Relaxed structures from a DFT study of the reaction Si-CH3 + NH3 → Si-NH2 + CH4 of one molecule with one Si-CH3 bond in organosilicate glass (SiCOH) with one methyl group to three Si (modelled as Si30C10O55H30)

They can include metastable forms, forms that only their symmetry keeps from distorting, and reference structures, such as a clean host or a free molecule. Many lattices were held, and may come from another functional. Learned potentials proposed many of the starting structures, and made any amorphous part.

A cell of the film with the gas or its products, at a minimum along the reaction's path (10 C, 33 H, 1 N, 55 O and 30 Si atoms), relaxed in r2SCAN+rVV10:
129
Lattice="11.9512 -0.0943 0.067 -0.0942 12.1278 0.0674 0.0664 0.0679 11.9111" pbc="T T T"
Si 2.767 2.378 0.122
O 2.59 5.894 0.168
Si 9.6 11.825 0.224
O 2.998 10.661 0.365
O 8.727 3.616 0.519
C 7.9 11.191 0.484
Si 8.365 5.193 0.68
H 7.933 10.153 0.831
O 3.437 1.099 0.85
O 9.723 6.088 0.876
O 1.722 3.036 1.137
H 7.36 11.79 1.223
O 0.327 6.845 1.258
O 11.471 4.277 1.488
Si 2.745 11.809 1.479
O 10.512 11.529 1.557
O 1.144 12.011 1.642
Si 11.031 5.801 1.759
H 6.295 4.92 1.965
Si 0.438 3.235 2.065
C 7.258 5.415 2.134
O 11.537 1.788 2.172
Si 11.768 0.199 2.263
H 7.067 6.48 2.3
H 4.416 2.477 2.799
H 5.352 0.998 3.049
H 7.702 5.001 3.047
H 4.545 11.035 2.982
H 9.746 8.554 3.054
C 3.472 11.229 3.062
H 6.121 2.575 3.249
O 10.652 5.979 3.318
H 2.983 10.278 3.304
H 8.704 10.99 3.327
C 5.193 2.013 3.413
H 11.485 8.486 3.372
O 0.936 3.657 3.539
H 10.632 10.015 3.506
C 10.545 8.948 3.69
H 8.166 0.402 3.863
H 5.37 6.367 3.856
H 3.29 11.914 3.894
O 11.646 11.974 3.905
H 7.091 11.063 4.051
C 8.114 11.451 4.122
O 2.731 5.136 4.724
Si 1.302 4.402 4.918
Si 10.584 5.69 4.904
C 5.198 6.508 4.926
O 10.819 2.038 5.105
H 4.718 7.482 5.062
Si 4.817 2.142 5.2
O 9.653 4.398 5.224
Si 11.423 0.536 5.261
O 0.15 5.459 5.327
H 6.17 6.53 5.428
Si 10.225 8.604 5.464
O 4.869 3.734 5.562
Si 4.121 5.181 5.575
O 9.974 6.99 5.65
O 3.36 1.555 5.688
Si 8.767 11.106 5.816
O 8.346 2.214 5.946
O 0.868 0.716 6.006
Si 9.778 2.954 5.953
O 8.952 9.488 6.031
O 5.899 1.33 6.09
O 1.441 3.315 6.109
O 10.247 11.753 6.085
O 11.541 8.999 6.337
H 4.412 9.442 6.275
Si 1.956 1.822 6.45
Si 7.347 1.271 6.827
O 7.762 11.845 6.875
O 3.738 5.408 7.136
H 4.303 10.942 7.198
C 4.47 9.862 7.283
O 10.327 3.117 7.46
H 5.095 3.416 7.731
H 5.486 9.709 7.659
Si 0.113 9.212 7.783
O 1.729 9.27 7.755
H 4.422 1.933 8.008
H 5.917 6.291 8.013
O 2.139 1.709 8.059
O 1.361 6.082 8.089
O 7.263 1.849 8.303
H 7.666 6.266 8.306
Si 2.946 6.036 8.376
Si 3.218 9.111 8.391
N 4.836 2.747 8.457
O 11.461 10.432 8.563
O 3.495 7.524 8.667
O 11.548 7.852 8.721
O 10.851 5.324 8.815
C 6.691 6.485 8.758
Si 10.783 3.707 8.889
H 4.094 3.192 9
Si 0.089 6.464 9.029
H 6.672 7.553 8.999
O 0.333 3.288 9.177
Si 1.174 1.926 9.357
O 0.128 0.719 9.484
O 3.212 5.063 9.646
Si 6.4 2.251 9.671
O 3.263 9.825 9.849
H 5.679 12.065 9.857
H 4.279 0.828 10.028
O 9.757 3.283 10.026
O 6.402 3.899 9.953
Si 11.656 11.21 9.96
C 5.343 0.824 10.278
Si 6.509 5.47 10.28
O 0.541 6.431 10.584
O 2.122 1.993 10.654
O 0.931 10.67 10.724
O 7.62 1.921 10.794
O 10.324 11.127 10.854
Si 2.289 9.912 11.132
Si 3.742 5.151 11.188
O 7.779 5.819 11.224
O 5.178 5.869 11.182
H 5.451 0.664 11.35
Si 8.992 2.571 11.264
H 7.404 11.294 11.46
O 3.906 3.616 11.708
O 1.911 8.441 11.67
O 9.905 1.366 11.838
Si 1.374 6.943 11.873

A cell of the film with the gas or its products, at a minimum along the reaction's path (10 C, 33 H, 1 N, 55 O and 30 Si atoms), relaxed in r2SCAN+rVV10:
129
Lattice="11.9512 -0.0943 0.067 -0.0942 12.1278 0.0674 0.0664 0.0679 11.9111" pbc="T T T"
Si 2.839 2.502 0.131
O 2.62 6.006 0.084
O 2.989 10.8 0.297
Si 9.479 11.772 0.295
O 8.718 3.734 0.513
Si 8.374 5.328 0.545
C 7.997 10.77 0.707
O 3.552 1.194 0.761
O 9.767 6.168 0.76
O 1.875 3.119 1.264
O 0.358 6.973 1.25
H 8.29 9.87 1.257
H 7.28 11.329 1.315
O 11.588 4.403 1.389
Si 2.817 11.942 1.43
O 10.579 11.656 1.501
O 1.318 0.044 1.592
Si 11.062 5.897 1.683
H 6.276 5.116 1.766
C 7.211 5.664 1.926
O 11.548 1.923 2.009
Si 0.494 3.347 2.032
H 6.971 6.729 1.999
Si 11.817 0.349 2.212
H 7.641 5.34 2.88
H 4.683 11.233 2.875
H 4.246 2.812 3.036
H 9.757 8.702 2.982
C 3.601 11.352 2.981
H 5.247 1.358 3.114
O 10.624 6.034 3.234
H 3.18 10.366 3.21
H 8.659 11.145 3.296
H 5.963 2.936 3.441
H 11.479 8.608 3.365
H 10.64 10.149 3.49
C 5.062 2.325 3.581
O 0.844 3.721 3.559
C 10.534 9.079 3.655
O 11.763 0.053 3.799
H 8.105 0.548 3.839
H 3.395 12.006 3.832
H 5.528 5.985 3.854
H 7.033 11.201 3.989
C 8.052 11.595 4.083
O 2.704 5.155 4.735
H 4.839 7.371 4.7
Si 10.548 5.777 4.831
C 5.261 6.371 4.841
Si 1.252 4.469 4.927
O 10.761 2.14 5.132
O 9.61 4.497 5.176
Si 11.389 0.647 5.253
O 0.107 5.56 5.289
Si 4.713 2.257 5.384
H 6.18 6.462 5.428
Si 10.14 8.702 5.408
O 9.905 7.082 5.545
Si 4.058 5.258 5.652
O 3.273 1.568 5.755
Si 8.712 11.207 5.761
O 8.275 2.338 5.911
Si 9.713 3.073 5.945
O 4.688 3.786 5.934
O 8.847 9.578 5.943
O 10.215 11.801 5.996
O 0.778 0.811 6.086
O 1.374 3.394 6.133
O 5.839 1.391 6.166
H 4.179 9.027 6.273
O 11.403 9.09 6.349
Si 1.888 1.905 6.519
Si 7.318 1.373 6.812
H 4.162 10.681 6.894
O 7.76 11.96 6.859
O 3.624 5.83 7.097
C 4.303 9.632 7.178
O 10.217 3.266 7.466
H 5.328 9.507 7.534
O 1.575 9.263 7.739
Si 11.916 9.147 7.865
O 2.088 1.842 8.126
O 1.199 6.054 8.131
H 5.843 7.083 8.082
H 7.609 7.008 8.245
O 7.324 1.955 8.306
Si 2.789 6.116 8.422
Si 3.045 9.131 8.413
O 11.371 10.464 8.624
O 11.376 7.854 8.685
C 6.669 7.115 8.798
O 3.21 7.592 8.942
H 5.57 11.503 8.867
Si 10.648 3.72 8.955
O 10.698 5.34 9.034
H 4.582 1.261 9.084
H 4.105 2.86 9.151
O 0.2 3.319 9.229
Si 11.906 6.405 9.15
O 6.445 4.341 9.268
H 6.674 8.1 9.276
Si 1.125 2.016 9.426
N 4.839 2.196 9.365
Si 6.434 2.72 9.438
O 0.14 0.753 9.546
H 7.199 11.301 9.538
O 3.163 5.052 9.587
O 3.092 10.04 9.758
C 6.133 11.257 9.769
O 9.616 3.112 10.019
Si 6.53 5.776 10.042
Si 11.576 11.267 10.006
H 5.851 10.254 10.09
O 0.503 6.591 10.602
H 5.891 11.963 10.565
O 2.04 2.158 10.738
O 7.212 2.387 10.833
O 0.775 10.684 10.843
O 10.198 11.259 10.834
O 7.825 5.828 11.021
O 5.201 5.948 11.005
Si 3.755 5.238 11.098
Si 2.222 10.035 11.123
Si 8.743 2.639 11.301
O 3.954 3.758 11.723
O 1.978 8.549 11.685
H 7.559 10.521 11.704
O 9.325 1.286 11.933
Si 1.403 7.065 11.857

A cell of the film after the reaction, with the volatile product taken out (9 C, 29 H, 1 N, 55 O and 30 Si atoms), relaxed in r2SCAN+rVV10:
124
Lattice="11.9512 -0.0943 0.067 -0.0942 12.1278 0.0674 0.0664 0.0679 11.9111" pbc="T T T"
Si 2.807 2.485 0.131
O 2.609 6.001 0.078
Si 9.502 11.828 0.239
O 2.984 10.748 0.363
O 8.729 3.719 0.525
C 7.857 11.073 0.531
Si 8.368 5.309 0.557
O 3.502 1.171 0.768
O 9.752 6.163 0.765
H 7.942 10.013 0.794
O 0.343 6.961 1.232
O 1.845 3.11 1.26
H 7.309 11.588 1.324
O 11.561 4.393 1.422
O 1.252 0.019 1.543
O 10.502 11.652 1.526
Si 2.763 11.927 1.451
Si 11.048 5.895 1.689
H 6.277 5.078 1.784
C 7.207 5.635 1.939
O 11.523 1.913 2.037
Si 0.474 3.333 2.048
H 6.957 6.698 2.01
Si 11.772 0.333 2.21
H 7.645 5.32 2.893
H 4.237 2.763 3.028
H 9.742 8.722 3.007
H 4.567 11.231 2.979
C 3.486 11.384 3.048
H 5.244 1.314 3.131
O 10.618 6.055 3.24
H 3.03 10.42 3.303
H 8.625 11.074 3.298
H 5.955 2.901 3.424
H 11.472 8.596 3.355
H 10.659 10.146 3.514
C 5.057 2.289 3.58
O 0.854 3.704 3.569
C 10.54 9.077 3.668
O 11.758 0.028 3.797
H 8.079 0.485 3.83
H 5.517 5.997 3.82
H 3.275 12.075 3.868
H 7.014 11.137 4.029
C 8.034 11.535 4.091
O 2.705 5.155 4.741
H 4.813 7.374 4.667
Si 10.549 5.778 4.834
C 5.254 6.382 4.807
Si 1.256 4.464 4.931
O 10.754 2.136 5.1
Si 11.386 0.646 5.242
O 9.604 4.496 5.161
O 0.108 5.552 5.284
Si 4.717 2.252 5.386
H 6.177 6.49 5.386
Si 10.178 8.699 5.428
Si 4.072 5.261 5.637
O 9.931 7.081 5.571
O 3.275 1.579 5.777
Si 8.717 11.188 5.77
O 8.277 2.326 5.915
Si 9.712 3.068 5.923
O 4.708 3.791 5.911
O 8.886 9.567 5.98
O 10.21 11.811 5.996
O 0.776 0.818 6.071
O 1.372 3.399 6.145
O 5.841 1.393 6.175
O 11.465 9.091 6.34
H 4.455 9.064 6.387
Si 1.882 1.909 6.526
Si 7.321 1.359 6.817
H 4.238 10.729 6.945
O 7.754 11.942 6.858
O 3.671 5.835 7.091
C 4.428 9.701 7.276
O 10.238 3.26 7.435
O 1.655 9.328 7.739
H 5.417 9.673 7.742
Si 0.041 9.281 7.785
O 2.059 1.841 8.136
O 1.244 6.089 8.098
H 5.838 6.963 8.057
H 7.603 6.847 8.222
O 7.333 1.921 8.318
Si 2.83 6.133 8.409
Si 3.116 9.159 8.434
O 11.423 10.505 8.591
O 11.464 7.91 8.701
C 6.665 6.99 8.771
Si 10.651 3.777 8.905
O 10.722 5.397 8.915
O 3.256 7.607 8.927
Si 11.945 6.431 9.112
H 4.717 1.013 9.244
H 4.113 2.563 9.236
O 0.185 3.357 9.232
H 6.696 7.983 9.229
Si 1.087 2.036 9.427
O 6.382 4.23 9.361
N 4.892 1.976 9.505
Si 6.452 2.61 9.507
O 0.072 0.796 9.552
O 3.171 5.063 9.577
O 3.174 10.034 9.804
O 9.575 3.262 9.972
Si 11.599 11.282 9.991
Si 6.507 5.701 10.064
O 0.497 6.538 10.582
O 2.009 2.157 10.735
O 0.848 10.747 10.795
O 10.242 11.186 10.85
O 7.297 2.279 10.861
O 7.809 5.792 11.031
O 5.192 5.928 11.032
Si 3.741 5.224 11.098
Si 2.248 10.031 11.131
Si 8.817 2.667 11.271
H 7.329 11.216 11.525
O 1.928 8.538 11.636
O 3.926 3.736 11.711
O 9.573 1.361 11.807
Si 1.383 7.046 11.835

A cell of the film after the reaction, with the volatile product taken out (9 C, 29 H, 1 N, 55 O and 30 Si atoms), relaxed in r2SCAN+rVV10:
124
Lattice="11.9512 -0.0943 0.067 -0.0942 12.1278 0.0674 0.0664 0.0679 11.9111" pbc="T T T"
Si 2.813 2.5 0.126
O 2.608 6.021 0.072
O 2.986 10.778 0.349
Si 9.518 11.83 0.26
O 8.705 3.728 0.538
Si 8.351 5.321 0.536
C 7.888 11.045 0.563
O 9.742 6.166 0.74
O 3.511 1.193 0.772
H 7.996 10.004 0.885
O 0.334 6.958 1.238
O 1.843 3.123 1.251
H 7.311 11.586 1.317
O 11.547 4.389 1.391
O 10.547 11.637 1.52
Si 2.792 11.941 1.459
O 1.289 0.022 1.607
Si 11.032 5.89 1.671
H 6.249 5.13 1.754
C 7.183 5.682 1.905
O 11.533 1.91 2.035
Si 0.468 3.342 2.032
H 6.942 6.748 1.957
Si 11.79 0.334 2.229
H 7.614 5.378 2.865
H 4.653 11.259 2.926
H 4.261 2.812 3.029
H 9.767 8.723 2.985
C 3.571 11.384 3.024
H 5.263 1.359 3.13
O 10.587 6.038 3.221
H 3.145 10.404 3.272
H 8.672 11.117 3.288
H 11.49 8.594 3.363
H 5.974 2.941 3.452
H 10.68 10.149 3.5
C 5.072 2.331 3.587
O 0.834 3.729 3.552
C 10.554 9.081 3.658
O 11.737 0.042 3.818
H 8.12 0.527 3.817
H 5.502 6.004 3.823
H 3.362 12.056 3.861
H 7.044 11.185 3.978
C 8.065 11.575 4.071
O 2.686 5.175 4.727
H 4.803 7.389 4.662
Si 10.526 5.784 4.819
C 5.237 6.394 4.808
Si 1.237 4.483 4.916
O 10.738 2.149 5.123
O 9.584 4.505 5.169
Si 11.371 0.659 5.263
O 0.087 5.57 5.269
Si 4.703 2.278 5.387
H 6.159 6.5 5.39
Si 10.162 8.708 5.412
O 9.905 7.091 5.546
Si 4.044 5.282 5.636
O 3.257 1.598 5.75
Si 8.708 11.205 5.76
O 8.259 2.339 5.933
Si 9.694 3.083 5.941
O 4.675 3.812 5.925
O 8.868 9.581 5.949
O 10.196 11.824 6.023
O 0.763 0.835 6.092
O 1.355 3.417 6.128
O 5.817 1.422 6.194
O 11.436 9.095 6.343
H 4.419 9.047 6.39
Si 1.874 1.932 6.517
Si 7.301 1.365 6.825
O 7.723 11.946 6.837
H 4.226 10.715 6.95
O 3.628 5.864 7.082
C 4.404 9.685 7.279
O 10.216 3.285 7.453
O 1.628 9.313 7.735
H 5.394 9.642 7.741
Si 0.014 9.279 7.786
H 5.827 6.903 8.01
O 2.077 1.881 8.126
O 1.207 6.09 8.104
H 7.591 6.75 8.155
O 7.324 1.905 8.334
Si 2.795 6.138 8.411
Si 3.087 9.155 8.438
O 11.412 10.505 8.598
C 6.663 6.927 8.713
O 11.425 7.909 8.699
Si 10.641 3.777 8.929
O 3.22 7.607 8.945
O 10.698 5.397 8.968
Si 11.918 6.439 9.128
H 6.723 7.93 9.146
H 4.124 2.406 9.163
O 0.183 3.365 9.231
Si 1.099 2.053 9.418
O 6.339 4.185 9.372
O 0.097 0.801 9.524
H 4.762 0.902 9.46
Si 6.441 2.57 9.536
N 4.892 1.9 9.586
O 3.145 5.064 9.572
O 3.139 10.044 9.799
O 9.582 3.23 9.997
Si 6.491 5.671 10.037
Si 11.596 11.299 9.987
O 0.492 6.573 10.588
O 2.012 2.161 10.733
O 0.825 10.759 10.816
O 10.231 11.231 10.836
O 7.3 2.252 10.882
O 7.799 5.764 10.996
O 5.182 5.941 11
Si 3.731 5.237 11.085
Si 2.231 10.048 11.139
Si 8.813 2.659 11.301
H 7.379 11.119 11.543
O 3.924 3.757 11.712
O 1.921 8.562 11.67
Si 1.38 7.065 11.845
O 9.563 1.368 11.874

A cell of the film after the gas was taken out (10 C, 30 H, 55 O and 30 Si atoms), relaxed in r2SCAN+rVV10:
125
Lattice="11.9512 -0.0943 0.067 -0.0942 12.1278 0.0674 0.0664 0.0679 11.9111" pbc="T T T"
O 2.665 5.854 0.103
Si 2.813 2.364 0.186
Si 9.588 11.727 0.284
O 3.038 10.631 0.394
O 8.825 3.59 0.6
Si 8.434 5.176 0.609
C 7.906 11.059 0.578
O 3.531 1.056 0.817
O 9.808 6.049 0.806
H 7.945 10.017 0.911
O 1.902 3.017 1.334
O 0.409 6.832 1.259
H 7.367 11.644 1.329
O 11.604 4.268 1.462
Si 2.814 11.795 1.495
O 10.564 11.516 1.584
Si 11.108 5.778 1.725
O 1.213 12.007 1.669
H 6.337 4.951 1.824
C 7.27 5.502 1.987
O 11.588 1.784 2.09
Si 0.515 3.218 2.106
H 7.024 6.567 2.059
Si 11.83 0.203 2.267
H 7.699 5.183 2.943
H 9.803 8.603 3.04
H 4.642 11.103 2.995
H 4.362 2.596 3.075
C 3.561 11.248 3.079
H 5.352 1.139 3.239
O 10.69 5.944 3.279
H 3.115 10.28 3.334
H 8.695 10.96 3.336
H 11.531 8.477 3.397
H 6.071 2.726 3.515
H 10.718 10.028 3.55
O 0.878 3.593 3.626
C 5.163 2.127 3.658
C 10.597 8.959 3.704
H 5.595 5.837 3.844
H 8.155 0.374 3.865
H 3.354 11.935 3.904
O 11.72 12.029 3.919
H 7.08 11.032 4.056
C 8.103 11.423 4.127
H 4.827 7.234 4.596
O 2.745 5.039 4.769
C 5.291 6.264 4.802
Si 10.603 5.665 4.872
Si 1.299 4.349 4.984
O 10.818 2.018 5.147
O 9.659 4.378 5.184
Si 11.444 0.527 5.293
O 0.155 5.441 5.343
H 6.193 6.431 5.399
Si 4.778 2.137 5.456
Si 10.231 8.583 5.463
O 9.977 6.966 5.605
Si 4.116 5.155 5.655
O 3.334 1.466 5.837
Si 8.774 11.074 5.81
O 8.334 2.203 5.924
O 4.751 3.687 5.943
Si 9.766 2.953 5.952
O 8.941 9.453 6.017
O 10.263 11.698 6.049
O 0.838 0.697 6.115
O 1.428 3.283 6.195
O 5.891 1.309 6.293
H 4.525 8.921 6.428
O 11.521 8.973 6.372
Si 1.935 1.792 6.58
Si 7.399 1.254 6.866
O 7.805 11.828 6.892
H 4.299 10.597 6.958
O 3.723 5.751 7.101
C 4.49 9.575 7.305
O 10.274 3.152 7.471
Si 0.098 9.169 7.817
O 1.712 9.223 7.771
H 5.476 9.558 7.779
O 1.298 5.979 8.117
H 5.89 6.722 8.082
O 2.092 1.715 8.188
H 7.652 6.548 8.216
O 7.478 1.839 8.354
Si 2.885 6.025 8.428
Si 3.174 9.047 8.465
O 11.467 10.386 8.624
O 11.524 7.799 8.736
C 6.731 6.738 8.779
Si 10.705 3.673 8.936
O 10.78 5.291 8.939
H 5.111 0.535 8.986
O 3.306 7.495 8.958
Si 0.054 6.413 9.071
H 4.177 2.009 9.218
H 6.807 7.744 9.206
O 0.234 3.242 9.261
Si 1.116 1.911 9.472
O 6.411 3.998 9.482
O 0.098 0.673 9.584
C 5.011 1.428 9.613
Si 6.577 2.379 9.605
O 3.225 4.949 9.587
O 3.235 9.914 9.838
O 9.644 3.176 10.025
Si 11.648 11.155 10.028
Si 6.56 5.496 10.115
H 4.763 1.088 10.621
O 0.562 6.42 10.607
O 1.994 2.015 10.813
O 0.904 10.62 10.822
O 10.299 11.047 10.902
O 7.445 2.085 10.954
Si 3.788 5.077 11.109
O 7.863 5.617 11.079
O 5.246 5.767 11.074
Si 2.306 9.906 11.161
Si 8.949 2.547 11.34
H 7.398 11.165 11.558
O 3.956 3.57 11.695
O 2 8.411 11.672
O 9.761 1.264 11.848
Si 1.451 6.917 11.863

A cell of the film with the gas or its products, at a minimum along the reaction's path (10 C, 33 H, 1 N, 55 O and 30 Si atoms), relaxed in r2SCAN+rVV10:
129
Lattice="11.9381 -0.1924 -0.2767 -0.1928 12.2302 -0.2485 -0.2786 -0.251 11.684" pbc="T T T"
Si 3.501 7.601 -0.237
O 3.001 9.139 -0.216
C 9.177 9.532 -0.23
O 5.801 3.011 -0.095
O 1.176 11.005 -0.063
N 4.262 11.794 -0.071
H 5.337 0.043 -0.002
O 0.862 4.456 -0.017
H 4.494 10.815 0.069
Si 4.21 2.907 0.226
O 2.282 6.646 0.214
Si 7.487 10.077 0.215
H 0.117 1.517 0.332
O 3.52 4.374 0.317
O 10.407 4.892 0.639
O 7.79 4.551 0.727
H 9.797 9.464 0.664
Si 2.146 5.113 0.755
O 4.741 7.36 0.75
H 3.912 12.127 0.825
O 7.473 11.48 1.061
O 6.782 8.976 1.181
C 0.653 1.334 1.267
H 1.572 1.923 1.25
Si 0.848 11.794 1.305
H 11.699 7.631 1.481
H 9.486 2.044 1.646
Si 9.159 4.491 1.601
O 11.528 10.824 1.717
O 4.149 2.298 1.762
Si 5.776 7.907 1.837
H 0.04 1.706 2.095
H 1.397 8.392 2.122
C 9.442 2.853 2.384
O 6.621 6.675 2.417
O 2.078 11.69 2.409
Si 6.689 11.966 2.382
O 6.474 1.284 2.476
C 0.389 8.273 2.534
C 1.914 5.011 2.579
O 5.319 11.128 2.648
O 9.004 5.624 2.77
H 10.386 2.86 2.939
H 2.014 3.97 2.907
H 0.925 5.366 2.882
Si 11.651 9.675 2.867
Si 5.221 2.182 2.968
H 8.641 2.611 3.089
H 2.669 5.603 3.108
O 4.929 8.563 3.055
O 5.837 3.612 3.426
H 0.462 7.573 3.375
O 10.141 9.485 3.409
Si 7.774 6.384 3.5
Si 4.877 10.016 3.745
O 7.616 11.759 3.7
Si 2.099 11.263 3.986
O 8.296 7.757 4.154
O 4.533 1.541 4.285
O 3.383 10.309 4.256
O 0.719 10.475 4.3
O 7.127 5.499 4.693
Si 9.374 8.842 4.663
Si 6.241 4.172 4.893
O 5.963 10.094 4.954
H 10.241 5.08 5.068
Si 7.331 10.976 5.09
O 2.429 0.326 5.214
O 8.582 10.025 5.425
Si 3.731 1.185 5.645
O 10.455 8.179 5.639
O 7.157 3.058 5.686
O 4.871 4.504 5.708
C 10.167 5.363 6.123
O 3.299 2.53 6.441
H 9.106 5.454 6.38
O 0.711 6.98 6.392
O 7.313 -0.203 6.542
Si 11.046 6.933 6.477
O 4.679 0.284 6.601
H 10.583 4.545 6.722
Si 3.741 4.048 6.79
O 2.417 4.982 6.776
H 7.338 8.883 7.194
Si 7.391 2.959 7.299
Si 1.874 6.4 7.36
O 3.149 7.407 7.443
Si 6.057 0.286 7.452
O 6.996 4.435 7.834
O 6.382 1.816 7.883
O 8.878 2.648 7.867
O 10.918 7.336 8.055
H 8.445 9.898 8.13
O 5.577 6.589 8.237
C 7.572 9.244 8.198
H 2.195 9.708 8.246
O 4.412 4.2 8.271
O 5.75 11.532 8.476
Si 4.315 7.562 8.562
O 4.792 9.09 8.634
Si 5.759 5.041 8.672
H 1.098 11.012 8.705
O 1.196 6.275 8.845
H 7.856 8.364 8.786
Si 6.095 10.01 8.976
C 1.959 10.421 9.04
H 2.809 11.095 9.172
H 10.533 0.377 9.336
H 8.795 0.032 9.361
Si 9.178 2.43 9.48
Si -0.038 7.104 9.553
C 9.58 0.665 9.791
H 2.736 2.503 9.845
O 10.382 3.41 9.965
O 3.72 7.011 9.954
H 3.758 1.058 10.052
O 6.122 4.899 10.236
O 7.814 2.828 10.278
O 11.097 5.941 10.28
O 0.425 8.433 10.338
C 3.078 1.744 10.558
Si 1.512 9.63 10.634
O 6.28 10.053 10.586
H 9.396 9.968 10.761
H 9.627 0.454 10.865
H 2.216 1.16 10.882
Si 11.028 4.49 10.986
H 8.867 8.291 10.984
Si 6.748 3.694 11.135

A cell of the film with the gas or its products, at a minimum along the reaction's path (10 C, 33 H, 1 N, 55 O and 30 Si atoms), relaxed in r2SCAN+rVV10:
129
Lattice="11.9381 -0.1924 -0.2767 -0.1928 12.2302 -0.2485 -0.2786 -0.251 11.684" pbc="T T T"
Si 3.69 7.562 -0.084
C 9.265 9.629 -0.145
O 1.486 11.07 0.045
O 5.958 3.003 0.1
O 3.471 3.961 0.11
O 0.9 4.444 0.21
O 2.566 6.448 0.214
O 3.083 9.045 0.151
Si 7.555 10.119 0.292
Si 4.403 2.668 0.402
H 0.037 1.397 0.502
Si 2.347 4.932 0.768
O 10.463 5.013 0.774
H 9.885 9.66 0.753
O 7.868 4.621 0.909
O 4.951 7.273 0.865
O 7.532 11.549 1.092
H 1.585 1.923 1.163
O 6.918 9.01 1.296
C 0.712 1.295 1.355
Si 1.027 11.793 1.415
H 9.622 2.109 1.717
Si 9.254 4.551 1.756
O 4.293 2.366 2.014
H -0.107 7.718 2.002
Si 5.921 7.932 1.953
O -0.186 10.897 2.039
H 0.211 1.698 2.241
H 1.548 8.254 2.354
Si 6.807 12.014 2.45
C 9.585 2.895 2.479
O 2.224 11.781 2.545
O 6.632 1.347 2.627
C 2.393 4.884 2.608
O 6.772 6.75 2.614
O 5.421 11.193 2.691
C 0.532 8.183 2.761
H 10.545 2.904 3.006
H 2.22 3.868 2.976
H 3.367 5.216 2.984
H 1.625 5.539 3.031
O 9.119 5.64 2.966
O 5.009 8.622 3.103
Si 5.395 2.229 3.179
H 8.808 2.62 3.199
Si -0.106 9.828 3.267
O 10.316 9.52 3.541
O 6.013 3.663 3.617
H 0.569 7.524 3.636
Si 7.916 6.439 3.695
O 7.766 11.757 3.736
Si 5 10.073 3.794
Si 2.247 11.32 4.105
O 8.476 7.8 4.333
O 3.534 10.375 4.368
O 0.884 10.498 4.402
O 4.744 1.567 4.506
Si 9.541 8.908 4.809
O 7.246 5.584 4.896
O 6.11 10.123 4.986
Si 6.399 4.232 5.083
Si 7.464 11.018 5.145
H 10.328 5.156 5.231
O 2.564 0.371 5.349
O 8.723 10.099 5.531
Si 3.865 1.211 5.818
O 10.615 8.272 5.814
O 7.344 3.132 5.857
O 5.018 4.523 5.889
C 10.27 5.446 6.285
O 0.838 7.015 6.528
H -0.168 11.301 6.515
O 7.409 -0.139 6.572
O 3.415 2.558 6.599
H 9.214 5.553 6.553
Si 11.18 6.999 6.63
O 4.769 0.295 6.804
Si 3.867 4.071 6.95
H 10.682 4.625 6.883
O 2.557 5.021 6.903
H 10.648 -0.161 7.208
C 11.368 11.507 7.169
H 7.629 8.944 7.35
Si 7.537 2.997 7.47
Si 2.011 6.436 7.485
Si 6.202 0.317 7.559
O 3.271 7.463 7.555
H 11.145 10.678 7.847
O 6.515 1.843 8.001
O 9.014 2.668 8.046
O 7.118 4.453 8.037
H 0.366 0.123 8.156
O 11.077 7.386 8.214
H 8.683 9.977 8.321
O 4.518 4.209 8.439
O 5.688 6.591 8.366
C 7.824 9.303 8.363
H 2.31 9.675 8.535
Si 4.471 7.635 8.637
O 5.026 9.133 8.551
O 5.972 11.564 8.583
Si 5.858 5.056 8.843
O 1.352 6.304 8.976
H 8.108 8.427 8.956
Si 6.287 10.031 9.058
N 2.322 10.194 9.402
H 2.99 10.953 9.364
H 8.905 0.09 9.539
H 10.635 0.406 9.716
Si 9.286 2.481 9.667
Si 0.129 7.131 9.696
C 9.643 0.721 10.047
H 3.882 1.23 10.002
O 10.478 3.479 10.127
O 3.892 7.217 10.072
O 7.921 2.915 10.439
O 6.177 4.929 10.419
O 11.269 5.986 10.437
O 0.615 8.457 10.474
O 6.303 10.026 10.682
H 9.449 10.044 10.804
Si 1.739 9.574 10.852
C 3.657 0.98 11.046
H 9.548 0.533 11.123
H 2.6 0.712 11.109
H 9.015 8.359 11.14
Si 11.119 4.55 11.159
H 4.26 0.106 11.322
Si 6.846 3.743 11.315
